Relaxed structures from a DFT study of Ru(EtCp)(dmpd) adsorbed on Ru(10-15)

They can include metastable forms and reference structures, such as a clean host or a free molecule. Learned potentials proposed many of the starting structures, and made any amorphous part.

A slab (C14H20Ru101), relaxed in rev-vdW-DF2 with the first 50 atoms held:
135
Lattice="14.2115 0 0 -6.4626 11.9131 0 0 0 25" pbc="T T F"
Ru 7.378 0.919 6
Ru 6.086 3.301 6
Ru 4.793 5.684 6
Ru 3.501 8.067 6
Ru 2.208 10.449 6
Ru 0.273 0.148 6.134
Ru -1.02 2.53 6.134
Ru -2.312 4.913 6.134
Ru -3.605 7.296 6.134
Ru -4.897 9.678 6.134
Ru 4.793 1.058 6.803
Ru 3.501 3.441 6.803
Ru 2.208 5.824 6.803
Ru 0.916 8.206 6.803
Ru -0.377 10.589 6.803
Ru 11.899 0.287 6.937
Ru 10.607 2.67 6.937
Ru 9.314 5.053 6.937
Ru 8.022 7.435 6.937
Ru 6.729 9.818 6.937
Ru 2.208 1.198 7.607
Ru 0.916 3.581 7.607
Ru -0.377 5.963 7.607
Ru -1.669 8.346 7.607
Ru -2.962 10.729 7.607
Ru 9.314 0.427 7.741
Ru 8.022 2.81 7.741
Ru 6.729 5.192 7.741
Ru 5.437 7.575 7.741
Ru 4.144 9.957 7.741
Ru -0.377 1.338 8.411
Ru -1.669 3.72 8.411
Ru -2.962 6.103 8.411
Ru -4.254 8.485 8.411
Ru -5.547 10.868 8.411
Ru 6.729 0.567 8.544
Ru 5.437 2.949 8.544
Ru 4.144 5.332 8.544
Ru 2.852 7.714 8.544
Ru 1.559 10.097 8.544
Ru 11.25 1.477 9.214
Ru 9.957 3.86 9.214
Ru 8.665 6.242 9.214
Ru 7.372 8.625 9.214
Ru 6.08 11.008 9.214
Ru 4.144 0.706 9.348
Ru 2.852 3.089 9.348
Ru 1.559 5.471 9.348
Ru 0.267 7.854 9.348
Ru -1.026 10.237 9.348
Ru 8.668 1.621 10.011
Ru 7.382 4.005 10.008
Ru 6.092 6.384 10.017
Ru 4.793 8.768 10.012
Ru 3.494 11.152 10.023
Ru 1.568 0.847 10.121
Ru 0.276 3.216 10.114
Ru -1.029 5.629 10.128
Ru -2.326 7.991 10.098
Ru -3.601 10.374 10.13
Ru 6.079 1.756 10.789
Ru 4.779 4.143 10.791
Ru 3.495 6.524 10.773
Ru 2.192 8.903 10.813
Ru 0.899 11.284 10.809
Ru 13.17 0.975 10.922
Ru 11.877 3.346 10.921
Ru 10.613 5.763 10.939
Ru 9.304 8.122 10.925
Ru 7.999 10.508 10.921
Ru 2.166 4.261 11.61
Ru 0.895 6.658 11.581
Ru -1.708 11.428 11.632
Ru 3.469 1.891 11.653
Ru -0.401 9.037 11.687
Ru 5.406 10.638 11.745
Ru 10.584 1.111 11.751
Ru 9.295 3.508 11.769
Ru 7.994 5.879 11.764
Ru 6.695 8.26 11.751
Ru 0.867 1.99 12.336
Ru -0.408 4.392 12.323
Ru -4.311 11.54 12.331
Ru -2.993 9.133 12.355
Ru 7.977 1.266 12.463
Ru 6.669 3.629 12.472
Ru 5.407 6.015 12.468
Ru -1.653 6.738 12.52
Ru 4.151 8.398 12.462
Ru 2.803 10.766 12.482
Ru 12.571 2.15 13.079
Ru 11.201 4.519 13.076
Ru 9.936 6.951 13.092
Ru 8.681 9.333 13.066
Ru 7.405 11.724 13.079
Ru 5.466 1.472 13.213
Ru 4.17 3.81 13.254
Ru 2.834 6.178 13.269
Ru 1.54 8.603 13.283
Ru 0.313 10.966 13.272
H 0.004 4.875 14.063
C -0.705 5.814 14.207
Ru -0.962 8.697 14.341
H -2.374 11.469 14.634
H -1.517 5.395 14.844
C 1.565 7.059 14.867
H 1.894 4.25 15.028
C 2.802 4.861 15.06
C 0.085 6.761 15.085
H 0.938 11.711 15.072
H 1.769 8.129 15.233
H -3.866 9.335 15.236
C -2.025 10.608 15.206
C 2.729 6.278 15.353
H 3.659 4.336 15.529
C -2.824 9.47 15.519
H 5.538 1.373 15.733
H 3.909 8.006 15.908
C -0.746 10.476 15.852
H 4.771 6.454 16.035
C 0.327 11.513 16.009
C 3.797 6.945 16.18
C -2.043 8.591 16.31
C 6.251 0.953 16.472
C -0.066 6.292 16.544
C -0.759 9.213 16.51
H 7.065 1.682 16.581
H 0.406 5.295 16.615
H -2.394 7.665 16.75
H 1.086 11.126 16.709
H -1.11 6.169 16.86
H 0.05 8.849 17.135
H 0.456 6.931 17.269
H 3.541 6.887 17.254
H 5.716 0.861 17.429

A slab (C14H20Ru101), relaxed in rev-vdW-DF2 with the first 50 atoms held:
135
Lattice="14.2115 0 0 -6.4626 11.9131 0 0 0 25" pbc="T T F"
Ru 7.378 0.919 6
Ru 6.086 3.301 6
Ru 4.793 5.684 6
Ru 3.501 8.067 6
Ru 2.208 10.449 6
Ru 0.273 0.148 6.134
Ru -1.02 2.53 6.134
Ru -2.312 4.913 6.134
Ru -3.605 7.296 6.134
Ru -4.897 9.678 6.134
Ru 4.793 1.058 6.803
Ru 3.501 3.441 6.803
Ru 2.208 5.824 6.803
Ru 0.916 8.206 6.803
Ru -0.377 10.589 6.803
Ru 11.899 0.287 6.937
Ru 10.607 2.67 6.937
Ru 9.314 5.053 6.937
Ru 8.022 7.435 6.937
Ru 6.729 9.818 6.937
Ru 2.208 1.198 7.607
Ru 0.916 3.581 7.607
Ru -0.377 5.963 7.607
Ru -1.669 8.346 7.607
Ru -2.962 10.729 7.607
Ru 9.314 0.427 7.741
Ru 8.022 2.81 7.741
Ru 6.729 5.192 7.741
Ru 5.437 7.575 7.741
Ru 4.144 9.957 7.741
Ru -0.377 1.338 8.411
Ru -1.669 3.72 8.411
Ru -2.962 6.103 8.411
Ru -4.254 8.485 8.411
Ru -5.547 10.868 8.411
Ru 6.729 0.567 8.544
Ru 5.437 2.949 8.544
Ru 4.144 5.332 8.544
Ru 2.852 7.714 8.544
Ru 1.559 10.097 8.544
Ru 11.25 1.477 9.214
Ru 9.957 3.86 9.214
Ru 8.665 6.242 9.214
Ru 7.372 8.625 9.214
Ru 6.08 11.008 9.214
Ru 4.144 0.706 9.348
Ru 2.852 3.089 9.348
Ru 1.559 5.471 9.348
Ru 0.267 7.854 9.348
Ru -1.026 10.237 9.348
Ru 8.671 1.625 10.01
Ru 7.382 4.003 10.013
Ru 6.09 6.388 10.011
Ru 4.798 8.77 10.012
Ru 3.499 11.147 10.005
Ru 1.567 0.847 10.118
Ru 0.278 3.232 10.12
Ru -1.016 5.619 10.124
Ru -2.308 7.999 10.119
Ru -3.602 10.38 10.121
Ru 6.076 1.758 10.799
Ru 4.78 4.139 10.795
Ru 3.493 6.522 10.797
Ru 2.196 8.903 10.792
Ru 0.908 11.288 10.796
Ru 11.878 3.36 10.937
Ru 10.583 5.746 10.943
Ru 9.296 8.127 10.945
Ru 8.003 10.519 10.948
Ru 13.171 0.978 10.951
Ru 3.483 1.89 11.623
Ru 2.194 4.269 11.629
Ru 10.571 1.123 11.714
Ru 9.295 3.501 11.728
Ru 7.997 5.877 11.743
Ru 0.884 6.648 11.657
Ru 6.718 8.258 11.72
Ru -0.406 9.029 11.654
Ru 5.418 10.646 11.733
Ru -1.701 11.414 11.65
Ru -0.418 4.407 12.336
Ru -1.715 6.785 12.338
Ru -3.013 9.17 12.338
Ru -4.27 11.548 12.335
Ru 0.86 2.015 12.363
Ru 7.963 1.241 12.471
Ru 6.681 3.625 12.471
Ru 5.387 6.01 12.47
Ru 4.085 8.366 12.463
Ru 2.773 10.776 12.462
Ru 12.568 2.239 13.13
Ru 11.28 4.587 13.092
Ru 9.996 6.959 13.096
Ru 8.728 9.347 13.102
Ru 5.497 1.424 13.239
Ru 2.902 6.203 13.234
Ru 1.606 8.579 13.235
Ru 0.312 10.957 13.233
Ru 7.427 11.732 13.2
Ru 4.223 3.839 13.264
H 2.778 2.608 13.967
H 5.647 9.631 14.253
C 5.747 10.721 14.349
H 4.789 11.242 14.393
H 10.718 1.094 14.575
H 1.155 4.72 14.778
C 11.42 1.899 14.857
C 2.254 2.748 14.937
Ru 0.208 1.919 15.024
H -3.363 11.907 15.016
H 10.807 2.791 15.089
H 7.824 9.214 15.052
C 6.804 11.157 15.222
C 1.357 3.803 15.332
H 5.001 1.577 15.545
C 7.727 10.081 15.761
C 12.383 1.621 15.941
C 3.139 0.516 15.99
C 2.256 1.724 15.951
H -5.485 10.463 16.005
C 13.196 0.445 16.056
C 4.596 0.871 16.307
H -1.233 11.886 16.315
C 0.807 3.441 16.592
H 7.296 9.619 16.67
H -3.705 11.722 16.746
C 1.353 2.174 16.964
H 11.982 3.461 17.029
H 13.618 0.289 17.056
C 12.102 2.384 17.221
H 0.097 4.032 17.162
H 4.693 1.385 17.276
H 11.147 2.022 17.643
H 1.121 1.624 17.875
H 12.879 2.244 17.986

A slab (C14H20Ru101), relaxed in rev-vdW-DF2 with the first 50 atoms held:
135
Lattice="14.2115 0 0 -6.4626 11.9131 0 0 0 25" pbc="T T F"
Ru 7.378 0.919 6
Ru 6.086 3.301 6
Ru 4.793 5.684 6
Ru 3.501 8.067 6
Ru 2.208 10.449 6
Ru 0.273 0.148 6.134
Ru -1.02 2.53 6.134
Ru -2.312 4.913 6.134
Ru -3.605 7.296 6.134
Ru -4.897 9.678 6.134
Ru 4.793 1.058 6.803
Ru 3.501 3.441 6.803
Ru 2.208 5.824 6.803
Ru 0.916 8.206 6.803
Ru -0.377 10.589 6.803
Ru 11.899 0.287 6.937
Ru 10.607 2.67 6.937
Ru 9.314 5.053 6.937
Ru 8.022 7.435 6.937
Ru 6.729 9.818 6.937
Ru 2.208 1.198 7.607
Ru 0.916 3.581 7.607
Ru -0.377 5.963 7.607
Ru -1.669 8.346 7.607
Ru -2.962 10.729 7.607
Ru 9.314 0.427 7.741
Ru 8.022 2.81 7.741
Ru 6.729 5.192 7.741
Ru 5.437 7.575 7.741
Ru 4.144 9.957 7.741
Ru -0.377 1.338 8.411
Ru -1.669 3.72 8.411
Ru -2.962 6.103 8.411
Ru -4.254 8.485 8.411
Ru -5.547 10.868 8.411
Ru 6.729 0.567 8.544
Ru 5.437 2.949 8.544
Ru 4.144 5.332 8.544
Ru 2.852 7.714 8.544
Ru 1.559 10.097 8.544
Ru 11.25 1.477 9.214
Ru 9.957 3.86 9.214
Ru 8.665 6.242 9.214
Ru 7.372 8.625 9.214
Ru 6.08 11.008 9.214
Ru 4.144 0.706 9.348
Ru 2.852 3.089 9.348
Ru 1.559 5.471 9.348
Ru 0.267 7.854 9.348
Ru -1.026 10.237 9.348
Ru 8.675 1.624 10.023
Ru 7.376 4.004 9.988
Ru 6.089 6.387 10.028
Ru 4.796 8.771 10.017
Ru 3.498 11.155 10.009
Ru 1.57 0.848 10.114
Ru 0.274 3.229 10.11
Ru -1.015 5.62 10.116
Ru -2.309 7.999 10.113
Ru -3.607 10.381 10.112
Ru 6.073 1.764 10.777
Ru 4.766 4.132 10.785
Ru 3.494 6.521 10.775
Ru 2.205 8.908 10.789
Ru 0.912 11.286 10.795
Ru 13.171 0.98 10.932
Ru 11.875 3.36 10.935
Ru 10.588 5.741 10.933
Ru 9.292 8.122 10.934
Ru 8.002 10.508 10.935
Ru 2.171 4.261 11.613
Ru 0.902 6.641 11.643
Ru -1.709 11.403 11.636
Ru 10.592 1.116 11.739
Ru 3.469 1.897 11.677
Ru 9.302 3.513 11.721
Ru 7.997 5.877 11.739
Ru 6.7 8.258 11.748
Ru -0.404 9.032 11.658
Ru 5.407 10.644 11.75
Ru 0.871 2.018 12.33
Ru -0.417 4.402 12.326
Ru -1.713 6.789 12.335
Ru -3.004 9.166 12.334
Ru -4.305 11.543 12.337
Ru 7.97 1.256 12.503
Ru 6.659 3.646 12.478
Ru 5.364 6.008 12.48
Ru 4.104 8.412 12.464
Ru 2.806 10.767 12.464
Ru 12.587 2.203 13.083
Ru 11.306 4.593 13.084
Ru 10.003 6.964 13.083
Ru 8.705 9.344 13.082
Ru 7.405 11.731 13.083
Ru 5.462 1.459 13.231
Ru 1.591 8.584 13.222
Ru 0.281 10.926 13.224
Ru 2.8 6.227 13.301
Ru 4.258 3.7 13.356
H 8.837 1.194 14.388
H 5.715 5.955 14.553
Ru 6.406 3.211 15.044
H 9.287 3.803 14.958
C 8.225 1.817 15.085
H 0.895 4.143 15.062
H 0.081 11.348 15.247
C 3.603 4.343 15.303
C 2.618 5.441 15.333
C 5.956 5.285 15.41
H 0.476 5.849 15.363
C 2.982 6.819 15.403
C 8.581 3.155 15.478
H 3.109 3.388 15.568
C 1.186 5.048 15.619
H 4.014 7.117 15.601
H 2.23 7.527 15.773
C 4.916 4.492 16.003
H 6.711 5.763 16.043
C 7.31 1.278 16.072
H 2.416 10.894 16.142
C 0.419 11.769 16.232
C 7.898 3.428 16.7
H 1.082 4.826 16.699
C 1.537 10.891 16.805
H 1.193 9.851 16.909
H -0.483 11.72 16.863
C 7.118 2.285 17.052
H 7.972 4.351 17.268
C 4.785 4.41 17.514
H 4.328 3.459 17.828
H 1.849 11.255 17.796
H 6.489 2.179 17.933
H 4.119 5.224 17.855
H 5.746 4.53 18.032

A slab (C14H20Ru101), relaxed in rev-vdW-DF2 with the first 50 atoms held:
135
Lattice="14.2115 0 0 -6.4626 11.9131 0 0 0 25" pbc="T T F"
Ru 7.378 0.919 6
Ru 6.086 3.301 6
Ru 4.793 5.684 6
Ru 3.501 8.067 6
Ru 2.208 10.449 6
Ru 0.273 0.148 6.134
Ru -1.02 2.53 6.134
Ru -2.312 4.913 6.134
Ru -3.605 7.296 6.134
Ru -4.897 9.678 6.134
Ru 4.793 1.058 6.803
Ru 3.501 3.441 6.803
Ru 2.208 5.824 6.803
Ru 0.916 8.206 6.803
Ru -0.377 10.589 6.803
Ru 11.899 0.287 6.937
Ru 10.607 2.67 6.937
Ru 9.314 5.053 6.937
Ru 8.022 7.435 6.937
Ru 6.729 9.818 6.937
Ru 2.208 1.198 7.607
Ru 0.916 3.581 7.607
Ru -0.377 5.963 7.607
Ru -1.669 8.346 7.607
Ru -2.962 10.729 7.607
Ru 9.314 0.427 7.741
Ru 8.022 2.81 7.741
Ru 6.729 5.192 7.741
Ru 5.437 7.575 7.741
Ru 4.144 9.957 7.741
Ru -0.377 1.338 8.411
Ru -1.669 3.72 8.411
Ru -2.962 6.103 8.411
Ru -4.254 8.485 8.411
Ru -5.547 10.868 8.411
Ru 6.729 0.567 8.544
Ru 5.437 2.949 8.544
Ru 4.144 5.332 8.544
Ru 2.852 7.714 8.544
Ru 1.559 10.097 8.544
Ru 11.25 1.477 9.214
Ru 9.957 3.86 9.214
Ru 8.665 6.242 9.214
Ru 7.372 8.625 9.214
Ru 6.08 11.008 9.214
Ru 4.144 0.706 9.348
Ru 2.852 3.089 9.348
Ru 1.559 5.471 9.348
Ru 0.267 7.854 9.348
Ru -1.026 10.237 9.348
Ru 8.665 1.617 10
Ru 7.377 4.012 10.012
Ru 6.094 6.386 10.016
Ru 4.797 8.768 10.008
Ru 3.503 11.149 10.01
Ru 1.571 0.852 10.132
Ru 0.269 3.236 10.12
Ru -1.014 5.616 10.133
Ru -2.312 8 10.113
Ru -3.606 10.383 10.123
Ru 6.079 1.756 10.797
Ru 4.783 4.14 10.798
Ru 3.496 6.525 10.795
Ru 2.207 8.906 10.792
Ru 0.902 11.284 10.8
Ru 13.168 0.986 10.942
Ru 11.878 3.347 10.908
Ru 10.586 5.736 10.94
Ru 9.292 8.122 10.949
Ru 8.002 10.5 10.941
Ru 3.479 1.884 11.649
Ru 2.179 4.27 11.645
Ru 0.895 6.66 11.644
Ru -0.4 9.034 11.64
Ru 10.572 1.093 11.695
Ru 9.267 3.481 11.716
Ru 8.006 5.887 11.749
Ru 6.703 8.266 11.745
Ru 5.413 10.644 11.728
Ru -1.7 11.417 11.653
Ru 0.891 2.018 12.327
Ru -3.01 9.172 12.33
Ru -4.306 11.536 12.341
Ru -0.443 4.468 12.371
Ru -1.706 6.773 12.375
Ru 7.96 1.234 12.473
Ru 6.673 3.623 12.473
Ru 5.384 6.005 12.475
Ru 4.103 8.394 12.471
Ru 2.797 10.78 12.472
Ru 11.279 4.552 13.095
Ru 10.023 6.955 13.123
Ru 8.711 9.344 13.093
Ru 7.401 11.722 13.119
Ru 5.482 1.439 13.238
Ru 12.61 2.205 13.171
Ru 4.193 3.818 13.234
Ru 2.898 6.198 13.232
Ru 1.633 8.597 13.23
Ru 0.312 10.965 13.235
H 10.864 2.081 14.342
H -0.21 8.169 14.491
H 1.409 2.105 14.57
H 9.536 3.208 14.597
C 10.636 3.172 14.554
H 1.081 3.841 14.877
C 13.127 1.159 14.998
Ru -1.742 5.635 15.023
H -0.223 0.437 15.12
C -0.678 2.566 15.086
C 0.812 2.821 15.182
H 1.763 6.113 15.236
H -2.767 8.467 15.207
C -0.696 7.59 15.286
H 12.237 0.807 15.53
C 11.319 3.748 15.726
C -2.066 7.77 15.665
C -1.49 3.55 15.865
H 1.157 2.662 16.225
C -0.077 6.649 16.176
C 1.378 6.318 16.266
H 2.105 8.376 16.286
H 9.586 4.658 16.664
H 1.517 5.385 16.835
C -2.323 6.907 16.771
H -1.084 3.694 16.875
C 10.441 4.018 16.927
H 3.266 7.187 16.916
C 2.2 7.455 16.884
C -1.1 6.243 17.092
H 10.031 3.055 17.284
H -3.272 6.804 17.289
H 10.987 4.476 17.762
H -0.959 5.536 17.906
H 1.861 7.676 17.907

A slab (C14H20Ru101), relaxed in rev-vdW-DF2 with the first 50 atoms held:
135
Lattice="14.2115 0 0 -6.4626 11.9131 0 0 0 25" pbc="T T F"
Ru 7.378 0.919 6
Ru 6.086 3.301 6
Ru 4.793 5.684 6
Ru 3.501 8.067 6
Ru 2.208 10.449 6
Ru 0.273 0.148 6.134
Ru -1.02 2.53 6.134
Ru -2.312 4.913 6.134
Ru -3.605 7.296 6.134
Ru -4.897 9.678 6.134
Ru 4.793 1.058 6.803
Ru 3.501 3.441 6.803
Ru 2.208 5.824 6.803
Ru 0.916 8.206 6.803
Ru -0.377 10.589 6.803
Ru 11.899 0.287 6.937
Ru 10.607 2.67 6.937
Ru 9.314 5.053 6.937
Ru 8.022 7.435 6.937
Ru 6.729 9.818 6.937
Ru 2.208 1.198 7.607
Ru 0.916 3.581 7.607
Ru -0.377 5.963 7.607
Ru -1.669 8.346 7.607
Ru -2.962 10.729 7.607
Ru 9.314 0.427 7.741
Ru 8.022 2.81 7.741
Ru 6.729 5.192 7.741
Ru 5.437 7.575 7.741
Ru 4.144 9.957 7.741
Ru -0.377 1.338 8.411
Ru -1.669 3.72 8.411
Ru -2.962 6.103 8.411
Ru -4.254 8.485 8.411
Ru -5.547 10.868 8.411
Ru 6.729 0.567 8.544
Ru 5.437 2.949 8.544
Ru 4.144 5.332 8.544
Ru 2.852 7.714 8.544
Ru 1.559 10.097 8.544
Ru 11.25 1.477 9.214
Ru 9.957 3.86 9.214
Ru 8.665 6.242 9.214
Ru 7.372 8.625 9.214
Ru 6.08 11.008 9.214
Ru 4.144 0.706 9.348
Ru 2.852 3.089 9.348
Ru 1.559 5.471 9.348
Ru 0.267 7.854 9.348
Ru -1.026 10.237 9.348
Ru 8.677 1.623 10.011
Ru 7.38 4.001 10.006
Ru 6.086 6.383 10.004
Ru 4.79 8.774 10.006
Ru 3.507 11.153 10.02
Ru 1.568 0.846 10.108
Ru 0.276 3.233 10.124
Ru -1.017 5.611 10.12
Ru -2.309 7.997 10.12
Ru -3.602 10.379 10.126
Ru 6.082 1.759 10.794
Ru 4.783 4.14 10.797
Ru 3.495 6.524 10.799
Ru 2.2 8.905 10.798
Ru 0.909 11.291 10.797
Ru 13.164 0.975 10.931
Ru 10.601 5.746 10.94
Ru 9.307 8.123 10.916
Ru 7.99 10.523 10.934
Ru 11.874 3.362 10.955
Ru 3.474 1.884 11.646
Ru 0.889 6.648 11.649
Ru 10.581 1.12 11.743
Ru 9.3 3.51 11.724
Ru 2.18 4.266 11.654
Ru 8 5.88 11.695
Ru 6.686 8.255 11.719
Ru -0.404 9.039 11.652
Ru 5.432 10.654 11.748
Ru -1.702 11.422 11.651
Ru 0.873 2.022 12.329
Ru -0.425 4.391 12.343
Ru -1.669 6.795 12.321
Ru -2.989 9.184 12.345
Ru -4.305 11.52 12.368
Ru 7.977 1.246 12.473
Ru 6.675 3.627 12.47
Ru 5.38 6.01 12.471
Ru 4.09 8.391 12.473
Ru 2.795 10.768 12.478
Ru 12.595 2.166 13.091
Ru 9.98 6.986 13.127
Ru 8.702 9.299 13.104
Ru 7.413 11.754 13.149
Ru 5.503 1.446 13.229
Ru 4.194 3.817 13.232
Ru 11.322 4.611 13.158
Ru 2.898 6.204 13.236
Ru 1.603 8.581 13.237
Ru 0.315 10.972 13.236
H 3.481 1.217 14.693
H 8.094 5.199 14.919
Ru -4.797 10.804 14.935
H 6.874 6.472 14.952
C 8.88 7.25 15.075
C 8.325 8.636 15.088
H -1.32 10.8 15.072
C 10.737 4.524 15.242
H 7.238 8.667 15.234
H 9.685 4.237 15.273
C -3.089 5.899 15.344
H -1.256 7.087 15.342
C 10.296 7.087 15.269
C 2.923 0.624 15.423
C 7.854 6.175 15.357
H 0.948 1.706 15.465
H -3.368 8.014 15.485
H -0.995 5.346 15.602
H 11.407 3.804 15.725
C 1.576 0.899 15.838
C -1.674 6.183 15.814
H 8.794 9.236 15.94
C -1.651 10.858 16.133
C -3.039 11.412 16.169
H 5.839 0.831 16.519
H 7.745 6.05 16.452
H -1.652 9.823 16.515
C -5.244 11.845 16.829
H -1.692 6.351 16.907
H 0.351 11.3 16.87
C -0.663 11.723 16.927
C -4.102 10.993 17.031
H -6.201 11.774 17.34
H -4.049 10.151 17.72
H -0.955 11.789 17.986
